Relaxed structures: P-4m2 AlInP2(100) [zincblende (110)] on I41/amd TaBO4(100)

3 cells of AlInP2(100) on 2 of TaBO4(100), with [001] along [001]; the film is strained by +3.4% and −3.5% in the plane and +0.7% along its normal. The learned potential PET-MAD placed the film on the substrate, for up to three pairs of terminations. DFT then relaxed up to 6 Å on each side of the interface, with the rest of the substrate held and the rest of the film rigid, and the same atoms of each slab alone.

The interface (15 Al, 24 B, 15 In, 96 O, 30 P and 24 Ta atoms), relaxed in r2SCAN+rVV10:
204
Lattice="5.4864 0 0 0 12.4062 0 0 0 50.4" pbc="T T F"
O 5.196 0 6.52
O 4.406 3.1 6.519
O 5.196 6.203 6.52
O 4.406 9.304 6.519
O 3.119 1.083 7.471
O 0.998 2.015 7.468
B 5.465 3.099 7.476
O 0.997 4.185 7.466
O 3.12 5.117 7.47
B 4.138 6.201 7.478
O 3.119 7.286 7.471
O 0.998 8.218 7.468
B 5.465 9.302 7.476
O 0.997 10.388 7.466
O 3.12 11.32 7.47
B 4.138 12.405 7.478
Ta 2.833 3.101 7.652
Ta 1.284 6.201 7.652
Ta 2.833 9.304 7.652
Ta 1.284 12.404 7.652
O 5.026 -0.001 8.751
O 4.577 3.1 8.752
O 5.026 6.202 8.751
O 4.577 9.303 8.752
O 2.346 3.103 9.604
O 1.769 6.202 9.605
O 2.346 9.306 9.604
O 1.769 12.405 9.605
B 2.739 -0.001 10.724
Ta 5.477 0 10.72
O 3.693 1.11 10.728
O 0.422 1.991 10.73
B 1.377 3.101 10.724
Ta 4.126 3.101 10.72
O 0.422 4.211 10.729
O 3.693 5.092 10.729
B 2.739 6.202 10.724
Ta 5.477 6.203 10.72
O 3.693 7.313 10.728
O 0.422 8.194 10.73
B 1.377 9.304 10.724
Ta 4.126 9.304 10.72
O 0.422 10.414 10.729
O 3.693 11.295 10.729
O 1.782 0 11.832
O 2.333 3.102 11.832
O 1.782 6.203 11.832
O 2.333 9.305 11.832
O 5.076 0 12.712
O 4.526 3.102 12.712
O 5.076 6.203 12.712
O 4.526 9.305 12.712
Ta 1.372 0 13.823
B 4.115 0 13.823
O 3.154 1.111 13.823
O 0.961 1.991 13.823
B 0 3.102 13.823
Ta 2.743 3.102 13.823
O 0.961 4.212 13.823
O 3.154 5.093 13.823
Ta 1.372 6.203 13.823
B 4.115 6.203 13.823
O 3.154 7.314 13.823
O 0.961 8.194 13.823
B 0 9.305 13.823
Ta 2.743 9.305 13.823
O 0.961 10.415 13.823
O 3.154 11.296 13.823
O 5.076 0 14.933
O 4.526 3.102 14.933
O 5.076 6.203 14.933
O 4.526 9.305 14.933
O 1.782 0 15.814
O 2.333 3.102 15.814
O 1.782 6.203 15.814
O 2.333 9.305 15.814
Ta 0 0 16.924
B 2.743 0 16.924
O 3.704 1.111 16.924
O 0.411 1.991 16.924
B 1.372 3.102 16.924
Ta 4.115 3.102 16.924
O 0.411 4.212 16.924
O 3.704 5.093 16.924
Ta 0 6.203 16.924
B 2.743 6.203 16.924
O 3.704 7.314 16.924
O 0.411 8.194 16.924
B 1.372 9.305 16.924
Ta 4.115 9.305 16.924
O 0.411 10.415 16.924
O 3.704 11.296 16.924
O 1.782 0 18.035
O 2.333 3.102 18.035
O 1.782 6.203 18.035
O 2.333 9.305 18.035
O 5.076 0 18.915
O 4.526 3.102 18.915
O 5.076 6.203 18.915
O 4.526 9.305 18.915
B 4.096 0 19.993
O 3.149 1.11 20.008
O 0.952 1.988 20.04
Ta 2.737 3.108 20.02
B 5.476 3.098 20.039
O 0.953 4.204 20.038
O 3.146 5.091 20.018
Ta 1.364 6.202 20.041
B 4.12 6.194 20.036
O 3.156 7.309 20.043
Ta 2.751 9.296 20.031
B 5.483 9.31 20.04
O 0.963 10.415 20.022
O 3.152 11.299 20.004
Ta 1.375 12.401 20.007
O 0.959 8.197 20.051
O 4.492 3.103 21.142
O 5.074 6.172 21.141
O 4.519 9.322 21.143
O 5.059 12.398 21.111
O 2.332 3.132 22.03
O 1.802 6.188 22.045
O 2.356 9.331 22.031
O 1.774 12.386 21.992
Ta 5.457 0.033 23.027
O 0.402 1.982 22.953
O 0.423 10.448 23.009
O 3.635 1.116 23.063
B 1.35 3.102 23.09
O 0.358 4.178 23.132
O 3.787 7.327 23.135
B 1.393 9.333 23.111
B 2.692 12.404 23.138
Ta 4.054 3.098 23.158
O 3.69 5.092 23.207
Ta 0.041 6.2 23.179
B 2.775 6.265 23.167
O 0.401 8.232 23.157
Ta 4.105 9.332 23.183
O 3.692 11.332 23.188
O 1.707 12.39 24.234
O 2.191 3.177 24.297
O 1.881 6.454 24.27
O 2.28 9.19 24.283
Al 1.351 7.936 25.426
P 5.045 1.905 25.567
P 5.161 9.913 25.613
Al 1.132 3.743 25.731
P 5.356 5.886 25.715
Al 0.897 12.06 25.809
In 3.708 5.895 27.595
P 2.243 7.942 27.633
In 3.715 9.965 27.641
In 3.683 1.752 27.671
P 2.229 12.071 27.714
P 2.268 3.815 27.76
Al 0.961 7.93 29.649
P 5.224 1.728 29.674
Al 0.93 3.818 29.703
P 5.206 5.878 29.656
P 5.223 10.006 29.674
Al 0.939 12.067 29.706
In 3.696 1.735 31.691
P 2.22 3.805 31.691
In 3.696 5.87 31.691
P 2.22 7.941 31.691
In 3.696 10.006 31.691
P 2.22 12.076 31.691
P 5.223 1.728 33.703
Al 0.955 3.799 33.703
P 5.223 5.864 33.703
Al 0.955 7.934 33.703
P 5.223 9.999 33.703
Al 0.955 12.069 33.703
In 3.696 1.735 35.717
P 2.22 3.805 35.716
In 3.696 5.87 35.717
P 2.22 7.941 35.716
In 3.696 10.006 35.717
P 2.22 12.076 35.716
P 5.223 1.728 37.729
Al 0.955 3.799 37.729
P 5.223 5.864 37.729
Al 0.955 7.934 37.729
P 5.223 9.999 37.729
Al 0.955 12.069 37.729
In 3.679 1.732 39.714
In 3.679 5.867 39.714
In 3.679 10.002 39.714
P 2.192 3.8 39.758
P 2.192 7.935 39.758
P 2.192 12.07 39.758
P 5.2 1.731 41.768
Al 0.934 3.8 41.81
P 5.2 5.867 41.768
Al 0.934 7.935 41.81
P 5.2 10.002 41.768
Al 0.934 12.071 41.81
In 3.283 1.733 43.371
In 3.283 5.869 43.371
In 3.283 10.004 43.371
P 2.007 3.8 43.92
P 2.007 7.935 43.92
P 2.007 12.07 43.92

The strained slab of P-4m2 AlInP2(100) [zincblende (110)] alone (15 Al, 15 In and 30 P atoms), relaxed in r2SCAN+rVV10:
60
Lattice="5.4864 0 0 0 12.4062 0 0 0 32" pbc="T T F"
P 5.101 1.707 6.739
P 5.101 5.844 6.739
P 5.101 9.979 6.739
Al 0.597 3.778 7.389
Al 0.597 7.915 7.388
Al 0.598 12.049 7.39
In 3.718 1.704 8.892
In 3.718 5.84 8.892
In 3.718 9.975 8.892
P 2.245 3.773 9.049
P 2.245 7.908 9.049
P 2.247 12.043 9.05
P 5.199 1.707 10.988
Al 0.944 3.775 11.044
P 5.2 5.842 10.989
Al 0.943 7.91 11.044
P 5.2 9.977 10.989
Al 0.943 12.046 11.044
In 3.701 1.701 13.033
P 2.226 3.771 13.032
In 3.701 5.836 13.033
P 2.226 7.907 13.032
In 3.701 9.972 13.033
P 2.226 12.042 13.032
P 5.229 1.694 15.045
Al 0.961 3.764 15.045
P 5.229 5.83 15.045
Al 0.961 7.9 15.045
P 5.229 9.965 15.045
Al 0.961 12.035 15.045
In 3.701 1.701 17.058
P 2.226 3.771 17.058
In 3.701 5.836 17.058
P 2.226 7.907 17.058
In 3.701 9.972 17.058
P 2.226 12.042 17.058
P 5.229 1.694 19.07
Al 0.961 3.764 19.07
P 5.229 5.83 19.07
Al 0.961 7.9 19.07
P 5.229 9.965 19.07
Al 0.961 12.035 19.07
In 3.685 1.698 21.055
P 2.198 3.766 21.099
In 3.685 5.833 21.055
P 2.198 7.901 21.099
In 3.685 9.968 21.055
P 2.198 12.036 21.099
P 5.206 1.697 23.11
P 5.206 5.833 23.11
P 5.206 9.968 23.11
Al 0.94 3.766 23.152
Al 0.94 7.901 23.152
Al 0.94 12.037 23.152
In 3.288 1.699 24.713
In 3.288 5.835 24.713
In 3.288 9.97 24.713
P 2.013 3.766 25.262
P 2.013 7.901 25.262
P 2.013 12.036 25.262

The interface (15 Al, 24 B, 15 In, 96 O, 30 P and 24 Ta atoms), relaxed in r2SCAN+rVV10:
204
Lattice="5.4864 0 0 0 12.4062 0 0 0 51.2" pbc="T T F"
O 5.196 0 6.754
O 4.406 3.1 6.753
O 5.196 6.203 6.754
O 4.406 9.304 6.753
O 3.119 1.083 7.705
O 0.998 2.015 7.702
B 5.465 3.099 7.711
O 0.997 4.185 7.7
O 3.12 5.117 7.704
B 4.138 6.201 7.712
O 3.119 7.286 7.705
O 0.998 8.218 7.702
B 5.465 9.302 7.711
O 0.997 10.388 7.7
O 3.12 11.32 7.704
B 4.138 12.405 7.712
Ta 2.833 3.101 7.886
Ta 1.284 6.201 7.887
Ta 2.833 9.304 7.886
Ta 1.284 12.404 7.887
O 5.026 -0.001 8.986
O 4.577 3.1 8.986
O 5.026 6.202 8.986
O 4.577 9.303 8.986
O 2.346 3.103 9.838
O 1.769 6.202 9.839
O 2.346 9.306 9.838
O 1.769 12.405 9.839
B 2.739 -0.001 10.958
Ta 5.477 0 10.954
O 3.693 1.11 10.963
O 0.422 1.991 10.965
B 1.377 3.101 10.959
Ta 4.126 3.101 10.954
O 0.422 4.211 10.964
O 3.693 5.092 10.963
B 2.739 6.202 10.958
Ta 5.477 6.203 10.954
O 3.693 7.313 10.963
O 0.422 8.194 10.965
B 1.377 9.304 10.959
Ta 4.126 9.304 10.954
O 0.422 10.414 10.964
O 3.693 11.295 10.963
O 1.782 0 12.066
O 2.333 3.102 12.066
O 1.782 6.203 12.066
O 2.333 9.305 12.066
O 5.076 0 12.946
O 4.526 3.102 12.946
O 5.076 6.203 12.946
O 4.526 9.305 12.946
Ta 1.372 0 14.057
B 4.115 0 14.057
O 3.154 1.111 14.057
O 0.961 1.991 14.057
B 0 3.102 14.057
Ta 2.743 3.102 14.057
O 0.961 4.212 14.057
O 3.154 5.093 14.057
Ta 1.372 6.203 14.057
B 4.115 6.203 14.057
O 3.154 7.314 14.057
O 0.961 8.194 14.057
B 0 9.305 14.057
Ta 2.743 9.305 14.057
O 0.961 10.415 14.057
O 3.154 11.296 14.057
O 5.076 0 15.168
O 4.526 3.102 15.168
O 5.076 6.203 15.168
O 4.526 9.305 15.168
O 1.782 0 16.048
O 2.333 3.102 16.048
O 1.782 6.203 16.048
O 2.333 9.305 16.048
Ta 0 0 17.159
B 2.743 0 17.159
O 3.704 1.111 17.159
O 0.411 1.991 17.159
B 1.372 3.102 17.159
Ta 4.115 3.102 17.159
O 0.411 4.212 17.159
O 3.704 5.093 17.159
Ta 0 6.203 17.159
B 2.743 6.203 17.159
O 3.704 7.314 17.159
O 0.411 8.194 17.159
B 1.372 9.305 17.159
Ta 4.115 9.305 17.159
O 0.411 10.415 17.159
O 3.704 11.296 17.159
O 1.782 0 18.269
O 2.333 3.102 18.269
O 1.782 6.203 18.269
O 2.333 9.305 18.269
O 5.076 0 19.149
O 4.526 3.102 19.149
O 5.076 6.203 19.149
O 4.526 9.305 19.149
O 3.158 1.111 20.24
O 3.158 11.294 20.233
Ta 1.38 12.402 20.233
B 4.098 12.405 20.224
O 0.953 1.988 20.267
Ta 2.739 3.109 20.256
B 5.479 3.099 20.27
O 0.952 4.208 20.269
O 3.152 5.093 20.259
Ta 1.366 6.203 20.273
B 4.119 6.2 20.272
O 3.155 7.311 20.27
O 0.954 8.196 20.28
Ta 2.744 9.296 20.266
B 5.478 9.307 20.276
O 0.957 10.414 20.262
O 5.074 12.395 21.342
O 4.5 3.107 21.381
O 5.077 6.193 21.388
O 4.507 9.31 21.387
O 2.32 3.117 22.246
O 1.8 12.384 22.194
O 1.792 6.194 22.261
O 2.329 9.31 22.262
Ta 0.002 0.009 23.244
O 3.685 1.094 23.329
O 0.392 1.983 23.261
O 0.395 10.427 23.307
B 1.373 3.083 23.365
Ta 4.053 3.084 23.388
O 3.715 5.085 23.416
Ta 0.038 6.196 23.412
B 2.741 6.211 23.419
O 3.74 7.309 23.424
O 0.376 8.224 23.448
B 1.38 9.322 23.385
Ta 4.066 9.317 23.419
O 3.706 11.324 23.421
B 2.704 12.404 23.369
O 0.369 4.171 23.456
O 1.693 0.015 24.397
O 2.297 3.11 24.483
O 1.808 6.252 24.489
O 2.305 9.265 24.5
P 4.966 2.004 26.035
P 5.001 10.002 26.049
P 5.139 6.028 26.099
In 1.214 8.061 26.122
In 1.129 3.949 26.215
In 0.838 12.194 26.357
Al 3.842 1.908 28.086
Al 3.882 6.018 28.078
P 2.671 8.056 28.145
Al 3.849 10.099 28.083
P 2.632 12.208 28.095
P 2.677 3.965 28.16
P 5.11 1.86 30.113
In 1.09 3.94 30.131
P 5.114 6.006 30.122
In 1.091 8.071 30.121
P 5.111 10.151 30.112
In 1.11 12.208 30.134
Al 3.853 1.871 32.135
P 2.635 3.936 32.135
Al 3.853 6.006 32.135
P 2.635 8.072 32.135
Al 3.853 10.142 32.135
P 2.635 12.207 32.135
P 5.118 1.877 34.148
In 1.107 3.943 34.148
P 5.118 6.013 34.148
In 1.107 8.078 34.148
P 5.118 10.148 34.148
In 1.107 12.214 34.148
Al 3.853 1.871 36.161
P 2.635 3.936 36.161
Al 3.853 6.006 36.161
P 2.635 8.072 36.161
Al 3.853 10.142 36.161
P 2.635 12.207 36.161
P 5.118 1.877 38.173
In 1.107 3.943 38.174
P 5.118 6.013 38.173
In 1.107 8.078 38.174
P 5.118 10.148 38.173
In 1.107 12.214 38.174
Al 3.836 1.881 40.161
P 2.606 3.948 40.218
Al 3.836 6.017 40.161
P 2.606 8.084 40.218
Al 3.836 10.152 40.161
P 2.606 12.219 40.218
P 5.139 1.878 42.157
P 5.139 6.014 42.157
P 5.139 10.149 42.157
In 1.124 3.946 42.315
In 1.124 8.081 42.315
In 1.124 12.216 42.315
Al 3.489 1.885 43.817
Al 3.489 6.021 43.817
Al 3.489 10.156 43.817
P 2.505 3.949 44.469
P 2.505 8.085 44.469
P 2.505 12.22 44.469

The strained slab of P-4m2 AlInP2(100) [zincblende (110)] alone (15 Al, 15 In and 30 P atoms), relaxed in r2SCAN+rVV10:
60
Lattice="5.4864 0 0 0 12.4062 0 0 0 32" pbc="T T F"
P 4.949 1.842 6.734
P 4.949 5.977 6.734
P 4.95 10.113 6.734
In 0.745 3.909 7.275
In 0.745 8.044 7.276
In 0.745 12.181 7.276
Al 3.887 1.841 8.842
Al 3.888 5.977 8.842
Al 3.888 10.112 8.842
P 2.658 3.909 8.888
P 2.658 8.045 8.889
P 2.658 12.18 8.888
P 5.127 1.841 10.904
In 1.126 3.909 10.931
P 5.127 5.976 10.904
In 1.126 8.044 10.931
P 5.127 10.112 10.904
In 1.126 12.18 10.931
Al 3.886 1.841 12.93
P 2.668 3.906 12.93
Al 3.886 5.976 12.93
P 2.668 8.042 12.93
Al 3.886 10.112 12.93
P 2.668 12.177 12.93
P 5.151 1.847 14.943
In 1.14 3.913 14.943
P 5.151 5.983 14.943
In 1.14 8.048 14.943
P 5.151 10.118 14.943
In 1.14 12.184 14.943
Al 3.886 1.841 16.955
P 2.668 3.906 16.955
Al 3.886 5.976 16.955
P 2.668 8.042 16.955
Al 3.886 10.112 16.955
P 2.668 12.177 16.955
P 5.151 1.847 18.968
In 1.14 3.913 18.969
P 5.151 5.983 18.968
In 1.14 8.048 18.969
P 5.151 10.118 18.968
In 1.14 12.184 18.969
Al 3.869 1.851 20.956
P 2.639 3.918 21.013
Al 3.869 5.987 20.956
P 2.639 8.054 21.013
Al 3.869 10.122 20.956
P 2.639 12.189 21.013
P 5.172 1.848 22.952
P 5.172 5.984 22.952
P 5.172 10.119 22.952
In 1.157 3.916 23.109
In 1.157 8.051 23.109
In 1.157 12.186 23.109
Al 3.522 1.855 24.612
Al 3.522 5.991 24.612
Al 3.522 10.126 24.612
P 2.538 3.919 25.263
P 2.538 8.055 25.263
P 2.538 12.19 25.263
